Relaxed surfaces of In2SiCdAs4 (I-4)

Miller indices refer to the conventional cell with roughly a = 5.9 Å, c = 11.8 Å. A slab's termination, or an adsorbate's site, needn't be the most stable one. Unless it was free, the lattice is the bulk crystal's, which may come from another functional.

A (103) slab (32 As, 8 Cd, 16 In and 8 Si atoms), relaxed in r2SCAN+rVV10 with the first 22 atoms held:
64
Lattice="11.0628 0 0 3.1571 11.3902 0 0 0 27.5115" pbc="T T F"
As 3.202 0.516 11.563
As 4.781 6.211 11.563
Cd 5.544 1.53 12.114
Cd 7.123 7.225 12.114
As 8.884 5.34 12.522
As 10.462 11.036 12.522
Si 9.497 0.434 12.935
Si 11.076 6.129 12.935
As 1.479 4.319 13.351
As 3.058 10.015 13.351
In 3.966 5.033 13.756
In 5.544 10.728 13.756
As 5.455 2.95 14.303
As 7.034 8.645 14.303
In 7.919 3.938 14.576
In 9.497 9.633 14.576
As 9.53 1.828 14.846
As 11.108 7.523 14.846
Cd 0.809 2.842 15.397
Cd 2.387 8.537 15.397
As 2.57 0.958 15.805
As 4.148 6.653 15.805
As 3.969 0.194 7.565
In 3.929 2.873 7.57
As 4.89 5.656 7.613
As 9.325 4.792 7.978
As 11.141 10.433 8.073
In 7.367 6.477 8.412
In 6.307 0.879 8.611
As 4.266 9.433 8.91
Cd 11.376 5.754 9.145
Cd 13.373 11.117 9.153
As 2.341 4 9.338
Si 6.219 10.548 9.594
Si 4.526 4.795 9.748
As 7.733 8.705 9.968
As 6.181 3.075 10.145
In 8.738 3.804 10.349
In 10.287 9.429 10.365
As 10.138 1.617 10.991
As 11.836 7.406 11.076
In 3.294 8.405 11.163
In 1.515 2.529 11.35
Si 4.768 1.767 16.224
Si 6.271 7.473 16.266
As 7.831 5.704 16.657
As 9.27 11.244 16.689
In 8.532 0.819 17.052
In 10.294 6.526 17.151
As 13.403 10.264 17.367
As 11.928 4.419 17.631
In 4.855 10.848 17.811
In 3.416 5.209 17.891
As 4.889 3.014 18.249
Cd 7.411 3.81 18.35
As 5.898 8.478 18.46
Si 12.957 8.525 18.716
Si 11.299 2.626 18.921
Cd 9.184 10.087 19.131
As 9.085 2.104 19.336
As 10.806 7.949 19.387
As 3.83 7.407 19.486
In 4.163 0.838 19.716
As 1.476 1.003 20.018

A (103) slab (16 As, 4 Cd, 8 In and 4 Si atoms), relaxed in r2SCAN+rVV10 with the first 12 atoms held:
32
Lattice="5.9098 0 0 -2.9549 10.6609 0 0 0 27.1072" pbc="T T F"
In 2.955 0.833 11.294
As 4.558 2.948 11.563
Cd 2.955 4.935 12.114
As -1.61 7.135 12.522
Si 2.955 9.036 12.935
As 1.352 0.272 13.351
In 0 2.477 13.756
As 1.61 4.469 14.303
In 0 6.579 14.576
As 1.603 8.695 14.846
Cd 2.955 0.02 15.397
As 4.3 2.22 15.805
As 4.884 3.631 7.618
In 3.906 1.135 7.938
As -1.389 7.865 8.029
In 3.361 5.582 8.518
Cd 2.952 9.811 8.757
As 1.468 1.377 9.18
Si 0.1 3.277 9.632
As 1.283 5.258 10.142
In -0.144 7.523 10.305
As 1.599 9.399 11.038
Si 2.894 4.004 16.284
As -1.635 5.963 16.684
In 2.795 8.144 17.09
As -1.713 10.342 17.459
In -0.078 1.973 17.902
As 2.011 3.533 18.5
Cd -0.05 6.672 18.543
Si 0.115 10.413 18.77
As 1.412 8.578 19.418
As 3.622 1.887 19.564

A (111) slab (24 As, 6 Cd, 12 In and 6 Si atoms), relaxed in r2SCAN+rVV10 with the first 20 atoms held:
48
Lattice="8.3577 0 0 -4.1789 12.5597 0 0 0 25.6874" pbc="T T F"
As -1.907 6.906 10.607
As 1.907 6.903 10.616
In 2.089 2.097 11.131
Cd 6.268 2.097 11.131
As -0.005 3.63 11.479
As 4.184 3.509 11.822
In 0 11.169 12.116
Si 4.179 11.169 12.116
As -2.271 12.488 12.586
As 2.271 12.491 12.577
In -2.089 7.682 13.101
Cd 2.089 7.682 13.101
As 4.174 9.215 13.449
As 0.005 9.094 13.792
In 0 4.194 14.086
Si 4.179 4.194 14.086
As 2.271 5.516 14.547
As 6.086 5.512 14.557
Cd 2.089 0.707 15.072
In 6.268 0.707 15.072
As 4.159 5.432 7.429
Si 4.138 0.006 7.705
Cd 2.146 3.859 7.712
In 6.181 3.912 7.71
As -0.006 5.311 7.774
As 2.298 1.393 8.541
As 5.975 1.429 8.508
In -0.062 0.32 8.637
As -0.047 10.845 9.417
Cd -1.973 9.17 9.471
In 1.913 9.217 9.55
As 4.166 10.516 9.807
Si -0.004 5.572 10.08
In 4.184 5.551 10.062
As 4.171 2.25 15.359
As 0.008 2.137 15.737
Si 0.099 9.771 16.083
In 4.004 9.68 16.172
As -1.953 10.932 16.206
As 1.869 11.215 16.753
Cd -2.064 6.435 17.079
In 2.106 6.444 17.06
As 0.024 8.02 17.632
Si -0.059 3.449 17.653
In 4.2 3.495 17.68
As 4.176 7.798 17.952
As 1.852 4.261 18.704
As 6.482 4.23 18.798

A (111) slab (24 As, 6 Cd, 12 In and 6 Si atoms), relaxed in r2SCAN+rVV10 with the first 20 atoms held:
48
Lattice="8.3577 0 0 -4.1789 12.5597 0 0 0 25.6874" pbc="T T F"
As -1.907 6.906 10.607
As 1.907 6.903 10.616
In 2.089 2.097 11.131
Cd 6.268 2.097 11.131
As -0.005 3.63 11.479
As 4.184 3.509 11.822
In 0 11.169 12.116
Si 4.179 11.169 12.116
As -2.271 12.488 12.586
As 2.271 12.491 12.577
In -2.089 7.682 13.101
Cd 2.089 7.682 13.101
As 4.174 9.215 13.449
As 0.005 9.094 13.792
In 0 4.194 14.086
Si 4.179 4.194 14.086
As 2.271 5.516 14.547
As 6.086 5.512 14.557
Cd 2.089 0.707 15.072
In 6.268 0.707 15.072
As 4.162 5.439 7.432
Si 4.137 0.004 7.709
Cd 2.151 3.861 7.709
In 6.179 3.91 7.71
As -0.005 5.312 7.772
As 2.298 1.396 8.539
As 5.972 1.428 8.51
In -0.062 0.315 8.633
As -0.047 10.841 9.416
Cd -1.976 9.168 9.464
In 1.915 9.215 9.541
As 4.165 10.516 9.801
Si -0.005 5.573 10.08
In 4.184 5.555 10.066
As 4.17 2.254 15.356
As 0.008 2.143 15.737
In 4.095 9.799 16.136
Si 0.039 9.855 16.051
As -1.923 11.093 16.515
As 1.879 11.219 16.746
In 2.081 6.496 17.037
Cd -1.989 6.414 17.088
Si -0.055 3.465 17.642
As 0.02 8.091 17.611
In 4.196 3.511 17.67
As 4.214 7.817 17.837
As 1.849 4.303 18.684
As 6.486 4.235 18.801
